Relaxed structures from a DFT study of these cases:
- bulk polar (Pca21) HfO2; stress-free
- bulk rutile RuO2; stress-free
- a shorted capacitor of polar (Pca21) HfO2 (001) between O-ended RuO2(100) electrodes; 8 cation planes thick, rutile RuO2 strained to fit the film, abrupt single-domain model

They can include metastable forms, forms that only their symmetry keeps from distorting, and reference structures, such as a clean host or a free molecule. Many lattices were held, and may come from another functional. Learned potentials proposed many of the starting structures, and made any amorphous part.

A periodic stack of film and electrode (48 Hf, 156 O and 30 Ru atoms), relaxed in r2SCAN+rVV10 with its third lattice vector free:
234
Lattice="5.2214 0 0 0 15.0354 0 -1.8537 -6.5248 32.1929" pbc="T T T"
O 0.876 11.604 0.644
O 0.875 1.523 0.684
O 3.971 6.19 0.731
O 3.522 11.136 0.696
O 4.132 3.669 0.87
O 1.405 6.347 0.863
O 1.516 8.943 0.899
O 3.549 1.134 1.046
O 4.03 13.693 0.995
O 4.171 8.688 1.12
O 1.413 14.043 1.123
O 1.513 3.817 1.234
Hf 2.874 5.094 2.16
Hf 0.029 2.507 2.34
Hf 0.274 7.479 2.265
Hf 2.786 10.007 2.311
Hf 0.119 12.619 2.307
Hf 2.73 -0.092 2.463
O 1.741 1.472 3.213
O 4.532 6.003 3.202
O 4.483 10.977 3.156
O 1.842 11.57 3.15
O 1.905 6.476 3.272
O 4.395 0.98 3.364
O 3.598 3.651 3.496
O 1.13 8.886 3.542
O 3.712 8.636 3.628
O 3.759 13.562 3.627
O 0.938 3.743 3.719
O 1.115 13.9 3.666
Hf 2.369 2.577 4.834
Hf -0.204 9.896 4.847
Hf -0.212 4.911 4.897
Hf 2.43 7.59 4.902
Hf 2.39 12.569 4.9
Hf -0.208 -0.108 4.957
O 3.265 0.903 5.718
O 3.3 5.945 5.705
O 0.697 6.559 5.703
O 3.3 10.92 5.672
O 0.678 11.549 5.68
O 0.702 1.509 5.757
O 3.971 3.538 6.119
O 1.366 -1.131 6.196
O 1.368 3.917 6.181
O 3.992 8.57 6.179
O 1.371 8.939 6.154
O 3.964 13.556 6.191
Hf 2.713 -0.099 7.421
Hf 0.111 2.565 7.409
Hf 2.726 4.914 7.4
Hf 0.135 7.571 7.411
Hf 2.743 9.915 7.411
Hf 0.118 12.565 7.418
O 4.437 0.908 8.228
O 1.826 1.533 8.239
O 4.475 5.916 8.178
O 1.851 6.568 8.228
O 4.45 10.924 8.231
O 1.853 11.563 8.204
O 3.753 -1.462 8.724
O 1.14 -1.121 8.713
O 3.759 3.557 8.662
O 1.158 3.911 8.698
O 3.77 8.566 8.726
O 1.158 8.935 8.721
Hf -0.222 -0.128 9.935
Hf 2.407 2.561 9.927
Hf -0.195 4.927 9.909
Hf 2.398 12.564 9.947
Hf 2.388 7.61 9.958
Hf -0.222 9.909 9.971
O 0.667 1.527 10.716
O 3.282 5.927 10.66
O 0.66 11.581 10.72
O 3.306 0.929 10.794
O 0.69 6.562 10.78
O 3.285 10.927 10.786
O 1.363 -1.113 11.23
O 3.98 3.577 11.151
O 1.349 3.894 11.211
O 3.971 -1.452 11.27
O 3.974 8.558 11.285
O 1.368 8.956 11.285
Hf 0.062 2.53 12.407
Hf 2.693 4.96 12.368
Hf 0.118 -2.482 12.477
Hf 2.699 -0.141 12.471
Hf 0.174 7.628 12.523
Hf 2.781 9.91 12.56
O 1.784 1.527 13.19
O 4.433 5.949 13.206
O 1.869 6.571 13.288
O -0.705 10.893 13.306
O 1.86 11.593 13.271
O 4.332 0.991 13.435
O 3.711 3.588 13.597
O 1.122 3.869 13.724
O 3.74 -1.476 13.815
O 1.109 -1.084 13.761
O 3.845 8.516 13.851
O 1.234 8.963 13.851
Hf 2.408 2.555 14.869
Hf -0.255 4.906 14.857
Hf 2.336 -2.462 15.049
Hf -0.35 -0.184 15.069
Hf 2.399 7.593 15.11
Hf -0.234 9.845 15.148
O 0.827 6.359 15.714
O 3.331 10.945 15.697
O 1.009 1.281 15.806
O 3.825 3.673 16.034
O 3.584 1.204 16.138
O 3.496 6.095 16.078
O 0.881 11.32 16.119
O 1.037 -1.234 16.207
O 1.227 3.764 16.234
O 3.682 -1.362 16.396
O 3.804 8.624 16.419
O 1.196 8.726 16.386
Hf 2.208 0.106 17.33
Hf -0.146 2.529 17.292
Hf -0.141 7.193 17.391
Hf 2.536 4.749 17.543
Hf 2.451 10.071 17.501
Hf 0.129 -2.444 17.71
O 0.431 0.874 18.237
O 1.551 6.291 18.315
O 3.851 11.242 18.268
O 1.815 -1.517 18.519
O 3.607 3.333 18.479
O 4.132 5.856 18.666
O -0.087 8.577 18.747
O 0.975 3.502 18.801
O 1.096 11.027 18.817
O 2.592 8.67 19.02
O 2.81 0.911 19.09
O -0.791 -1.493 19.246
Ru 2.759 6.84 19.926
Ru 1.151 1.718 19.978
Ru -0.633 4.26 19.962
Ru 1.025 9.304 20.032
Ru -0.657 -3.301 20.126
Ru 2.818 -0.822 20.101
O 2.964 5.041 20.743
O -0.442 2.504 20.806
O 2.965 -2.579 20.922
O 1.214 -0.023 20.872
O 1.242 7.576 20.876
O -0.561 9.999 20.922
O 2.124 2.519 21.394
O 0.372 5.053 21.366
O 3.825 7.501 21.392
O 3.815 -0.03 21.495
O 2.06 9.998 21.48
O 0.337 -2.553 21.558
Ru 1.981 4.298 22.245
Ru 3.711 1.774 22.277
Ru 0.209 6.783 22.3
Ru 1.939 -3.296 22.394
Ru 0.195 -0.767 22.352
Ru 3.66 9.241 22.362
O 3.595 3.562 23.109
O 1.845 6.063 23.145
O 3.551 -4.033 23.247
O 1.81 -1.502 23.203
O 0.077 1.02 23.159
O 0.068 8.535 23.219
O 0.984 3.532 23.725
O -0.807 -1.502 23.849
O 2.691 1.02 23.772
O -0.771 6.046 23.775
O 2.668 8.552 23.844
O 0.931 -3.992 23.885
Ru 1.074 1.756 24.61
Ru -0.612 4.265 24.602
Ru -0.694 -3.27 24.725
Ru 2.788 -0.759 24.673
Ru 2.846 6.783 24.655
Ru 1.066 9.27 24.723
O 1.174 -0.006 25.515
O -0.537 2.478 25.46
O 3.022 5.013 25.451
O -0.545 -5.043 25.59
O 2.903 -2.531 25.564
O 1.234 7.497 25.55
O 2.083 2.54 26.03
O -1.458 -0.024 26.135
O 0.412 5.009 26.071
O 2.072 -5.069 26.227
O 0.295 -2.534 26.2
O -1.372 7.465 26.178
Ru 3.63 1.77 26.931
Ru 2.053 4.315 26.9
Ru 0.147 -0.745 27.008
Ru 0.264 6.738 27.03
Ru 1.903 -3.281 27.073
Ru -1.523 9.22 27.084
O -0.044 1.036 27.804
O 3.62 3.527 27.79
O 3.517 -4.03 27.935
O 1.756 -1.484 27.897
O 1.89 6.036 27.909
O 0.106 8.477 27.972
O 1.06 3.555 28.285
O 2.521 1.115 28.421
O -0.754 5.896 28.44
O 0.883 -4.02 28.544
O -0.908 -1.458 28.479
O 2.743 8.449 28.588
Ru 2.721 -0.613 29.317
Ru 0.878 1.911 29.26
Ru -0.519 4.076 29.294
Ru 1.136 -5.785 29.398
Ru -0.735 -3.22 29.353
Ru 2.967 6.645 29.399
O 2.845 -2.394 30.244
O 1.041 0.177 30.173
O 3.167 4.807 30.215
O -0.401 -4.969 30.381
O -0.744 2.463 30.353
O 0.593 4.882 30.517
O 1.544 7.553 30.584
O -1.57 0.028 30.749
O 2.162 -4.978 30.836
O -1.075 7.231 30.847
O 1.829 2.518 30.879
O 0.081 -2.414 30.957
Hf 3.149 -6.43 31.98
Hf -1.583 -1.642 32.036
Hf 3.236 3.531 31.985
Hf 0.58 6.23 32.003
Hf 0.679 -4.072 32.064
Hf 0.946 1.099 32.071
